Relaxed structures from a DFT study of the etch step (*Ge)SiF3 + F(g) → *Ge• + SiF4(g) (F• breaking the last Si-Ge back bond, from the Si side; once the site has reacted with 2 F2; Ge in place of three of the site's Si neighbours) on Si(100)-(2×1), with one F on each dimer atom

They can include metastable forms and reference structures, such as a clean host or a free molecule. Learned potentials proposed many of the starting structures, and made any amorphous part.

A slab (F12Ge3H16Si53), relaxed in r2SCAN+rVV10 with the first 32 atoms held:
84
Lattice="10.8715 0 0 0 10.8715 0 0 0 22.5" pbc="T T F"
H 0.81 0.81 6
H 6.24 0.8 6
H 1.91 1.91 6
H 7.35 1.91 6
H 3.52 3.52 6
H 8.96 3.52 6
H 4.63 4.63 6
H 10.07 4.63 6
H 0.8 6.24 6
H 6.24 6.24 6
H 1.91 7.35 6
H 7.35 7.35 6
H 3.52 8.96 6
H 8.96 8.96 6
H 4.63 10.07 6
H 10.07 10.07 6
Si 0 0 6.93
Si 5.44 0 6.93
Si 2.72 2.72 6.93
Si 8.15 2.72 6.93
Si 0 5.44 6.93
Si 5.44 5.44 6.93
Si 2.72 8.15 6.93
Si 8.15 8.15 6.93
Si 4.08 1.36 8.29
Si 9.51 1.36 8.29
Si 1.36 4.08 8.29
Si 6.79 4.08 8.29
Si 4.08 6.79 8.29
Si 9.51 6.79 8.29
Si 1.36 9.51 8.29
Si 6.79 9.51 8.29
Si 5.46 2.702 9.65
Si 10.857 2.737 9.636
Si 0.017 8.137 9.649
Si 5.422 8.155 9.647
Si 2.74 10.847 9.618
Si 8.131 0.021 9.654
Si 8.153 5.426 9.668
Si 2.7 5.455 9.652
Si 1.335 1.313 10.9
Si 4.068 4.063 10.942
Si 9.498 9.5 10.943
Si 6.741 6.767 10.996
Si 4.094 9.531 11.025
Si 6.802 1.379 11.086
Si 9.543 4.093 11.062
Si 1.389 6.824 11.075
Si 2.732 2.634 12.196
Si 8.135 8.144 12.276
Si 10.856 10.867 12.273
Si 5.355 5.401 12.352
Si 2.737 8.231 12.433
Si 5.439 10.854 12.447
Si 8.187 2.753 12.458
Si 0.012 5.487 12.46
Si 3.952 1.321 13.7
Si 9.558 1.308 13.738
Ge 1.329 3.857 13.659
Si 6.814 4.199 13.731
Si 9.472 6.876 13.741
Si 6.898 9.514 13.736
Si 1.294 9.569 13.735
Ge 4.147 6.877 13.808
F 2.745 4.429 14.677
Si 10.362 8.68 14.94
Si 2.195 0.449 14.998
Si 0.459 2.122 15.025
Ge 5.462 2.669 14.955
Si 7.698 5.988 14.978
Si 6.041 7.747 14.971
Si 8.679 10.394 14.956
F 6.634 1.467 15.493
F 1.21 6.19 15.466
Si 2.766 6.478 15.688
F 2.713 7.994 16.188
F 4.853 3.278 16.446
F 2.648 0.073 16.478
F 0.065 2.584 16.499
F 8.086 5.563 16.467
F 5.65 8.102 16.48
F 10.678 8.353 16.47
F 8.412 10.664 16.505
F 3.315 5.655 16.899

A slab (F12Ge3H16Si53), relaxed in r2SCAN+rVV10 with the first 32 atoms held:
84
Lattice="10.8715 0 0 0 10.8715 0 0 0 25" pbc="T T F"
H 0.81 0.81 6
H 6.24 0.8 6
H 1.91 1.91 6
H 7.35 1.91 6
H 3.52 3.52 6
H 8.96 3.52 6
H 4.63 4.63 6
H 10.07 4.63 6
H 0.8 6.24 6
H 6.24 6.24 6
H 1.91 7.35 6
H 7.35 7.35 6
H 3.52 8.96 6
H 8.96 8.96 6
H 4.63 10.07 6
H 10.07 10.07 6
Si 0 0 6.93
Si 5.44 0 6.93
Si 2.72 2.72 6.93
Si 8.15 2.72 6.93
Si 0 5.44 6.93
Si 5.44 5.44 6.93
Si 2.72 8.15 6.93
Si 8.15 8.15 6.93
Si 4.08 1.36 8.29
Si 9.51 1.36 8.29
Si 1.36 4.08 8.29
Si 6.79 4.08 8.29
Si 4.08 6.79 8.29
Si 9.51 6.79 8.29
Si 1.36 9.51 8.29
Si 6.79 9.51 8.29
Si 10.857 2.737 9.636
Si 0.017 8.137 9.649
Si 5.423 8.154 9.647
Si 2.741 10.847 9.617
Si 8.131 0.021 9.654
Si 5.46 2.702 9.65
Si 8.153 5.426 9.668
Si 2.7 5.455 9.653
Si 1.335 1.312 10.899
Si 4.068 4.064 10.943
Si 9.497 9.5 10.943
Si 6.741 6.766 10.997
Si 4.094 9.53 11.025
Si 6.803 1.379 11.086
Si 9.543 4.093 11.062
Si 1.389 6.825 11.074
Si 2.731 2.633 12.195
Si 8.135 8.143 12.276
Si 10.856 10.868 12.273
Si 5.354 5.401 12.354
Si 2.737 8.232 12.432
Si 5.44 10.854 12.446
Si 8.187 2.753 12.458
Si 0.012 5.487 12.46
Si 3.951 1.321 13.698
Si 9.559 1.31 13.737
Ge 1.33 3.857 13.658
Si 6.813 4.199 13.732
Si 9.473 6.875 13.741
Si 6.899 9.516 13.736
Si 1.293 9.569 13.735
Ge 4.148 6.879 13.809
F 2.751 4.428 14.67
Si 10.361 8.681 14.939
Si 2.195 0.45 14.998
Si 0.459 2.124 15.025
Ge 5.462 2.667 14.955
Si 7.698 5.988 14.978
Si 6.042 7.748 14.971
Si 8.68 10.395 14.955
F 6.633 1.465 15.492
F 1.217 6.191 15.469
Si 2.772 6.484 15.693
F 2.717 7.997 16.199
F 4.85 3.272 16.446
F 2.649 0.075 16.478
F 0.065 2.584 16.499
F 8.085 5.564 16.468
F 5.652 8.101 16.48
F 10.679 8.354 16.47
F 8.416 10.665 16.504
F 3.323 5.654 16.899

A slab (F9Ge3H16Si52), relaxed in r2SCAN+rVV10 with the first 32 atoms held:
80
Lattice="10.8715 0 0 0 10.8715 0 0 0 25" pbc="T T F"
H 0.81 0.81 6
H 6.24 0.8 6
H 1.91 1.91 6
H 7.35 1.91 6
H 3.52 3.52 6
H 8.96 3.52 6
H 4.63 4.63 6
H 10.07 4.63 6
H 0.8 6.24 6
H 6.24 6.24 6
H 1.91 7.35 6
H 7.35 7.35 6
H 3.52 8.96 6
H 8.96 8.96 6
H 4.63 10.07 6
H 10.07 10.07 6
Si 0 0 6.93
Si 5.44 0 6.93
Si 2.72 2.72 6.93
Si 8.15 2.72 6.93
Si 0 5.44 6.93
Si 5.44 5.44 6.93
Si 2.72 8.15 6.93
Si 8.15 8.15 6.93
Si 4.08 1.36 8.29
Si 9.51 1.36 8.29
Si 1.36 4.08 8.29
Si 6.79 4.08 8.29
Si 4.08 6.79 8.29
Si 9.51 6.79 8.29
Si 1.36 9.51 8.29
Si 6.79 9.51 8.29
Si 10.862 2.733 9.637
Si 8.163 5.419 9.642
Si 0.01 8.142 9.649
Si 5.418 8.158 9.643
Si 2.737 10.853 9.637
Si 8.13 0.019 9.653
Si 5.461 2.696 9.653
Si 2.699 5.454 9.652
Si 1.357 1.352 10.934
Si 4.082 4.073 10.94
Si 9.515 4.071 11.04
Si 6.78 6.782 10.95
Si 4.078 9.501 11.048
Si 9.502 9.514 10.952
Si 6.795 1.358 11.093
Si 1.355 6.802 11.068
Si 10.864 0.014 12.273
Si 2.734 2.702 12.252
Si 5.42 5.424 12.29
Si 8.125 8.159 12.275
Si 10.822 5.467 12.429
Si 2.698 8.185 12.45
Si 8.188 2.727 12.459
Si 5.427 10.834 12.458
Si 3.957 1.329 13.7
Ge 1.348 3.996 13.705
Si 6.82 4.191 13.708
Si 9.443 6.868 13.729
Si 1.287 9.572 13.731
Si 9.589 1.325 13.758
Ge 4.18 6.829 13.751
Si 6.854 9.467 13.766
F 2.554 5.092 14.515
Ge 5.439 2.708 14.947
Si 10.368 8.656 14.926
Si 2.196 0.463 14.986
Si 0.507 2.187 15.039
Si 7.689 5.956 14.987
Si 6.001 7.67 15.036
Si 8.678 10.377 14.966
F 6.567 1.567 15.661
F 4.689 3.453 16.317
F 10.767 8.252 16.424
F 2.646 0.039 16.46
F 0.081 2.568 16.528
F 8.119 5.509 16.46
F 5.607 8.083 16.525
F 8.399 10.655 16.511

A slab (F9Ge3H16Si52, net moment 1 μB), relaxed in r2SCAN+rVV10 with the first 32 atoms held:
80
Lattice="10.8715 0 0 0 10.8715 0 0 0 25" pbc="T T F"
H 0.81 0.81 6
H 6.24 0.8 6
H 1.91 1.91 6
H 7.35 1.91 6
H 3.52 3.52 6
H 8.96 3.52 6
H 4.63 4.63 6
H 10.07 4.63 6
H 0.8 6.24 6
H 6.24 6.24 6
H 1.91 7.35 6
H 7.35 7.35 6
H 3.52 8.96 6
H 8.96 8.96 6
H 4.63 10.07 6
H 10.07 10.07 6
Si 0 0 6.93
Si 5.44 0 6.93
Si 2.72 2.72 6.93
Si 8.15 2.72 6.93
Si 0 5.44 6.93
Si 5.44 5.44 6.93
Si 2.72 8.15 6.93
Si 8.15 8.15 6.93
Si 4.08 1.36 8.29
Si 9.51 1.36 8.29
Si 1.36 4.08 8.29
Si 6.79 4.08 8.29
Si 4.08 6.79 8.29
Si 9.51 6.79 8.29
Si 1.36 9.51 8.29
Si 6.79 9.51 8.29
Si 10.863 2.733 9.637
Si 8.163 5.42 9.645
Si 0.012 8.139 9.648
Si 5.418 8.16 9.645
Si 2.736 10.857 9.64
Si 8.13 0.019 9.653
Si 5.459 2.696 9.651
Si 2.7 5.453 9.652
Si 1.36 1.358 10.941
Si 4.085 4.077 10.939
Si 9.504 9.513 10.947
Si 9.515 4.07 11.04
Si 6.782 6.784 10.954
Si 4.077 9.506 11.047
Si 6.791 1.358 11.09
Si 1.36 6.802 11.069
Si 10.865 0.01 12.272
Si 2.742 2.712 12.262
Si 5.416 5.425 12.295
Si 8.128 8.162 12.276
Si 10.824 5.467 12.428
Si 2.709 8.179 12.447
Si 8.186 2.723 12.455
Si 5.426 10.836 12.461
Si 3.955 1.33 13.709
Ge 1.307 3.963 13.712
Si 6.822 4.19 13.703
Si 9.445 6.865 13.728
Si 1.291 9.563 13.724
Si 9.56 1.294 13.754
Ge 4.167 6.816 13.761
Si 6.851 9.465 13.768
F 2.397 4.959 14.711
Si 10.37 8.652 14.924
Si 2.187 0.453 14.986
Si 0.465 2.149 15.032
Ge 5.45 2.703 14.953
Si 7.686 5.958 14.983
Si 5.988 7.671 15.021
Si 8.666 10.36 14.968
F 6.59 1.552 15.633
F 4.734 3.434 16.346
F 10.77 8.254 16.422
F 2.633 0.033 16.462
F 0.063 2.549 16.522
F 8.111 5.516 16.458
F 5.61 8.077 16.518
F 8.403 10.643 16.515
